Relaxed structures: P6/mmm YB2(10-11) on I4/mmm Na2HgO2(001)

3 cells of YB2(10-11) on 4 of Na2HgO2(001), with [01-1-1] along [010]; the film is strained by −1.3% and −4.2% in the plane and +0.9% along its normal. The learned potential PET-MAD placed the film on the substrate, for up to three pairs of terminations. DFT then relaxed up to 6 Å on each side of the interface, with the rest of the substrate held and the rest of the film rigid, and the same atoms of each slab alone.

The interface (36 B, 12 Hg, 24 Na, 24 O and 18 Y atoms), relaxed in r2SCAN+rVV10:
114
Lattice="6.698 0 0 0 6.698 0 0 0 46.08" pbc="T T F"
Na 1.682 1.675 6.993
Na 5.031 1.675 6.993
Na 1.682 5.024 6.993
Na 5.031 5.024 6.993
O 0.01 -0.001 7.313
O 3.359 -0.001 7.313
O 0.01 3.348 7.313
O 3.359 3.348 7.313
Hg 0.006 0.002 9.306
Hg 3.355 0.002 9.306
Hg 0.006 3.352 9.306
Hg 3.355 3.352 9.306
O 3.346 -0.001 11.288
O 6.696 -0.001 11.288
O 3.346 3.348 11.288
O 6.696 3.348 11.288
Na 1.675 1.675 11.649
Na 5.024 1.675 11.649
Na 1.675 5.024 11.649
Na 5.024 5.024 11.649
Na 0 0 13.575
Na 3.349 0 13.575
Na 0 3.349 13.575
Na 3.349 3.349 13.575
O 1.675 1.675 13.945
O 5.024 1.675 13.945
O 1.675 5.024 13.945
O 5.024 5.024 13.945
Hg 1.675 1.675 15.94
Hg 5.024 1.675 15.94
Hg 1.675 5.024 15.94
Hg 5.024 5.024 15.94
O 1.675 1.675 17.935
O 5.024 1.675 17.935
O 1.675 5.024 17.935
O 5.024 5.024 17.935
Na 0 0 18.305
Na 3.349 0 18.305
Na 0 3.349 18.305
Na 3.349 3.349 18.305
Na 1.713 1.699 20.273
Na 4.977 1.722 20.26
Na 1.693 5.006 20.273
Na 5.001 4.986 20.272
O 3.322 3.376 20.436
O 6.689 0.01 20.66
O 0.009 3.342 20.793
O 3.357 6.689 20.788
Hg 3.41 3.297 22.53
Hg 6.539 0.166 22.612
Hg 0.184 3.349 22.769
Hg 3.356 6.519 22.764
O 6.4 0.31 24.647
Na 4.725 1.967 24.599
Na 1.82 1.596 24.773
Na 5.11 4.882 24.778
Na 1.35 5.361 24.84
O 0.21 3.342 24.856
O 3.366 6.503 24.85
O 3.136 3.591 26.072
Y 5.848 0.88 26.924
Y 1.106 3.309 27.122
Y 3.416 5.621 27.122
B 3.814 2.913 27.152
B 1.6 0.701 27.343
B 6.026 5.126 27.343
B 3.083 1.433 27.825
B 5.294 3.644 27.825
B 0.866 5.86 27.802
B 3.903 0.617 29.309
B 6.11 2.824 29.309
B 1.683 5.044 29.291
Y 1.241 1.007 29.732
Y 3.495 3.232 29.704
Y 5.72 5.487 29.732
B 5.367 1.361 30.048
B 0.9 3.583 30.037
B 3.143 5.827 30.037
B 6.174 0.553 31.636
B 1.708 2.787 31.621
B 3.94 5.018 31.621
Y 3.571 0.924 31.989
Y 5.803 3.157 31.989
Y 1.338 5.389 31.989
B 0.969 1.291 32.365
B 3.202 3.524 32.365
B 5.435 5.757 32.365
B 1.772 0.489 33.928
B 4.005 2.722 33.928
B 6.238 4.954 33.928
Y 5.871 0.857 34.305
Y 1.406 3.089 34.305
Y 3.638 5.322 34.305
B 3.273 1.222 34.666
B 5.505 3.455 34.666
B 1.04 5.688 34.666
B 4.079 0.414 36.29
B 6.312 2.646 36.29
B 1.846 4.879 36.29
Y 1.488 0.773 36.562
Y 3.72 3.006 36.562
Y 5.953 5.239 36.562
B 5.554 1.172 36.997
B 1.089 3.404 36.997
B 3.322 5.637 36.997
B 6.423 0.304 38.549
B 1.958 2.537 38.549
B 4.191 4.77 38.549
B 1.224 1.038 39.027
B 3.457 3.271 39.027
B 5.69 5.504 39.027
Y 3.823 0.672 39.094
Y 6.056 2.905 39.094
Y 1.591 5.138 39.094

The strained slab of P6/mmm YB2(10-11) alone (36 B and 18 Y atoms), relaxed in r2SCAN+rVV10:
54
Lattice="6.698 0 0 0 6.698 0 0 0 25.6" pbc="T T F"
Y 5.647 1.082 6.888
Y 1.182 3.315 6.888
Y 3.415 5.547 6.888
B 1.556 0.709 6.95
B 3.788 2.941 6.951
B 6.021 5.174 6.951
B 3.052 1.445 7.437
B 5.285 3.678 7.436
B 0.819 5.91 7.437
B 3.91 0.587 8.963
B 6.143 2.819 8.962
B 1.677 5.052 8.963
Y 1.261 1.003 9.379
Y 3.494 3.236 9.379
Y 5.726 5.468 9.379
B 5.38 1.35 9.691
B 0.914 3.582 9.691
B 3.147 5.815 9.691
B 6.175 0.554 11.285
B 1.71 2.787 11.285
B 3.942 5.019 11.285
Y 3.57 0.927 11.645
Y 5.803 3.159 11.645
Y 1.338 5.392 11.645
B 0.969 1.294 12.021
B 3.202 3.527 12.021
B 5.435 5.759 12.021
B 1.772 0.492 13.584
B 4.005 2.724 13.584
B 6.237 4.957 13.584
Y 5.871 0.859 13.961
Y 1.405 3.092 13.961
Y 3.638 5.325 13.961
B 3.272 1.225 14.322
B 5.505 3.458 14.322
B 1.04 5.69 14.322
B 4.079 0.416 15.946
B 6.311 2.649 15.946
B 1.846 4.882 15.946
Y 1.488 0.776 16.218
Y 3.72 3.009 16.218
Y 5.953 5.241 16.218
B 5.554 1.174 16.653
B 1.089 3.407 16.653
B 3.321 5.64 16.653
B 6.423 0.307 18.205
B 1.958 2.54 18.205
B 4.19 4.772 18.205
B 1.224 1.041 18.683
B 3.457 3.274 18.683
B 5.689 5.506 18.683
Y 3.823 0.675 18.75
Y 6.056 2.908 18.75
Y 1.591 5.14 18.75
